Relaxed structures from a DFT study of these cases:
- pseudomorphic Os on V(100)
- Os (P63/mmc)

They can include metastable forms and reference structures, such as a clean host or a free molecule. Learned potentials proposed many of the starting structures, and made any amorphous part.

Whole layers (OsV10, net moment 0.3 μB), relaxed in r2SCAN+rVV10 with the first 2 atoms held:
11
Lattice="2.9752 0 0 0 2.9752 0 0 0 35.4" pbc="T T F"
V 0 0 2
V 1.488 1.488 3.488
V 0.001 0 4.962
V 1.488 1.488 6.48
V 2.972 0 7.95
V 1.48 1.488 9.431
V 2.963 0 10.941
V 1.473 1.488 12.423
V 2.958 0 13.833
V 1.469 1.488 15.429
Os 2.956 0 16.701

Whole layers (OsV10), relaxed in PBEsol with the first 2 atoms held:
11
Lattice="2.9587 0 0 0 2.9587 0 0 0 35.2035" pbc="T T F"
V 0 0 1.989
V 1.479 1.479 3.468
V 0 0 4.904
V 1.48 1.479 6.429
V 0 0 7.888
V 1.479 1.479 9.36
V 2.958 0 10.862
V 1.477 1.479 12.334
V 2.954 0 13.749
V 1.475 1.479 15.329
Os 2.954 0 16.611

Whole layers (OsV10), relaxed in rev-vdW-DF2 with the first 2 atoms held:
11
Lattice="2.976 0 0 0 2.976 0 0 0 35.4096" pbc="T T F"
V 0 0 2
V 1.488 1.488 3.489
V 0 0 4.935
V 1.488 1.488 6.467
V 2.976 0 7.935
V 1.487 1.488 9.415
V 2.974 0 10.925
V 1.484 1.488 12.407
V 2.971 0 13.829
V 1.483 1.488 15.419
Os 2.971 0 16.71

Whole layers (OsV10, net moment 0.4 μB), relaxed in RPBE with the first 2 atoms held:
11
Lattice="3.0213 0 0 0 3.0213 0 0 0 35.9483" pbc="T T F"
V 0 0 2.031
V 1.511 1.511 3.542
V 0 0 5.017
V 1.51 1.511 6.564
V 0 0 8.057
V 1.511 1.51 9.56
V 0 0 11.092
V 1.51 1.51 12.599
V 3.02 0 14.029
V 1.51 1.51 15.651
Os 3.02 0 16.934

Whole layers (Os2V10, net moment 1.3 μB), relaxed in r2SCAN+rVV10 with the first 2 atoms held:
12
Lattice="2.9752 0 0 0 2.9752 0 0 0 35.4" pbc="T T F"
V 0 0 2
V 1.488 1.488 3.488
V 0.01 0 4.964
V 1.512 1.488 6.479
V 0.034 0 7.952
V 1.527 1.488 9.444
V 0.043 0 10.925
V 1.533 1.488 12.417
V 0.046 0 13.928
V 1.534 1.488 15.323
Os 0.044 0 16.887
Os 1.532 1.488 18.415

Whole layers (Os2V10), relaxed in PBEsol with the first 2 atoms held:
12
Lattice="2.9587 0 0 0 2.9587 0 0 0 35.2035" pbc="T T F"
V 0 0 1.989
V 1.479 1.479 3.468
V 0 0 4.905
V 1.482 1.479 6.426
V 0.006 0 7.889
V 1.488 1.479 9.372
V 0.01 0 10.845
V 1.49 1.479 12.33
V 0.01 0 13.837
V 1.49 1.479 15.204
Os 0.01 0 16.784
Os 1.489 1.479 18.298

Whole layers (Os2V10), relaxed in rev-vdW-DF2 with the first 2 atoms held:
12
Lattice="2.976 0 0 0 2.976 0 0 0 35.4096" pbc="T T F"
V 0 0 2
V 1.488 1.488 3.489
V 0.001 0 4.936
V 1.491 1.488 6.465
V 0.007 0 7.936
V 1.498 1.488 9.429
V 0.013 0 10.91
V 1.504 1.488 12.402
V 0.017 0 13.918
V 1.505 1.488 15.296
Os 0.018 0 16.883
Os 1.506 1.488 18.416

Whole layers (Os2V10, net moment 1 μB), relaxed in RPBE with the first 2 atoms held:
12
Lattice="3.0213 0 0 0 3.0213 0 0 0 35.9483" pbc="T T F"
V 0 0 2.031
V 1.511 1.511 3.542
V 3.02 0 5.019
V 1.508 1.51 6.563
V 3.017 0 8.058
V 1.505 1.51 9.573
V 3.014 0 11.078
V 1.503 1.51 12.592
V 3.013 0 14.126
V 1.502 1.51 15.536
Os 3.012 0 17.121
Os 1.502 1.51 18.632

Whole layers (Os3V10, net moment 1.3 μB), relaxed in r2SCAN+rVV10 with the first 2 atoms held:
13
Lattice="2.9752 0 0 0 2.9752 0 0 0 35.4" pbc="T T F"
V 0 0 2
V 1.488 1.488 3.488
V 2.971 0 4.961
V 1.478 1.488 6.481
V 2.959 0 7.951
V 1.465 1.488 9.432
V 2.946 0 10.934
V 1.454 1.488 12.414
V 2.939 0 13.867
V 1.45 1.488 15.401
Os 2.938 0 16.783
Os 1.449 1.488 18.711
Os 2.936 0 20.183

Whole layers (Os3V10, net moment 0.3 μB), relaxed in PBEsol with the first 2 atoms held:
13
Lattice="2.9587 0 0 0 2.9587 0 0 0 35.2035" pbc="T T F"
V 0 0 1.989
V 1.479 1.479 3.468
V 0.001 0 4.903
V 1.481 1.479 6.427
V 0.004 0 7.887
V 1.484 1.479 9.36
V 0.005 0 10.853
V 1.484 1.479 12.329
V 0.005 0 13.78
V 1.484 1.479 15.292
Os 0.005 0 16.688
Os 1.484 1.479 18.635
Os 0.005 0 20.11

Whole layers (Os3V10, net moment 0.3 μB), relaxed in rev-vdW-DF2 with the first 2 atoms held:
13
Lattice="2.976 0 0 0 2.976 0 0 0 35.4096" pbc="T T F"
V 0 0 2.001
V 1.488 1.488 3.489
V 0.001 0 4.933
V 1.489 1.488 6.466
V 0.002 0 7.935
V 1.491 1.488 9.416
V 0.002 0 10.918
V 1.489 1.488 12.402
V 0 0 13.858
V 1.488 1.488 15.385
Os 0.001 0 16.784
Os 1.488 1.488 18.756
Os 0.001 0 20.241

Whole layers (Os3V10, net moment 1.1 μB), relaxed in RPBE with the first 2 atoms held:
13
Lattice="3.0213 0 0 0 3.0213 0 0 0 35.9483" pbc="T T F"
V 0 0 2.031
V 1.511 1.511 3.542
V 0 0 5.016
V 1.51 1.512 6.564
V 0 0.002 8.057
V 1.511 1.513 9.561
V 0.001 0.002 11.087
V 1.513 1.513 12.59
V 0.004 0.002 14.064
V 1.515 1.512 15.623
Os 0.004 0.002 17.014
Os 1.515 1.512 18.987
Os 0.005 0.001 20.447

Whole layers (OsV10, net moment 2.1 μB), relaxed in r2SCAN+rVV10 with the first 2 atoms held:
11
Lattice="2.9752 0 0 0 2.9752 0 0 0 35.4" pbc="T T F"
V 0 0 2
V 1.488 1.488 3.488
V 2.973 0 4.962
V 1.483 1.488 6.485
V 2.967 0 7.952
V 1.477 1.488 9.434
V 2.962 0 10.943
V 1.474 1.488 12.41
V 2.961 0 13.882
Os 1.473 1.488 15.42
V 2.961 0 16.902

Whole layers (OsV10, net moment 1.7 μB), relaxed in PBEsol with the first 2 atoms held:
11
Lattice="2.9587 0 0 0 2.9587 0 0 0 35.2035" pbc="T T F"
V 0 0 1.989
V 1.479 1.479 3.468
V 2.957 0 4.903
V 1.473 1.479 6.428
V 2.946 0 7.886
V 1.462 1.479 9.357
V 2.939 2.958 10.864
V 1.459 1.479 12.319
V 2.938 2.958 13.764
Os 1.458 1.479 15.335
V 2.938 2.958 16.764

Whole layers (OsV10, net moment 1.7 μB), relaxed in rev-vdW-DF2 with the first 2 atoms held:
11
Lattice="2.976 0 0 0 2.976 0 0 0 35.4096" pbc="T T F"
V 0 0 2
V 1.488 1.488 3.489
V 0.001 0 4.933
V 1.488 1.488 6.467
V 2.975 0 7.933
V 1.487 1.488 9.412
V 0 0 10.927
V 1.489 1.488 12.392
V 0.003 0 13.844
Os 1.492 1.488 15.426
V 0.005 0 16.868

Whole layers (OsV10, net moment 1.4 μB), relaxed in RPBE with the first 2 atoms held:
11
Lattice="3.0213 0 0 0 3.0213 0 0 0 35.9483" pbc="T T F"
V 0 0 2.031
V 1.511 1.511 3.542
V 0.002 0 5.016
V 1.517 1.51 6.565
V 0.012 0 8.055
V 1.528 1.51 9.559
V 0.021 0 11.094
V 1.533 1.51 12.58
V 0.023 0 14.059
Os 1.534 1.51 15.641
V 0.023 0 17.093
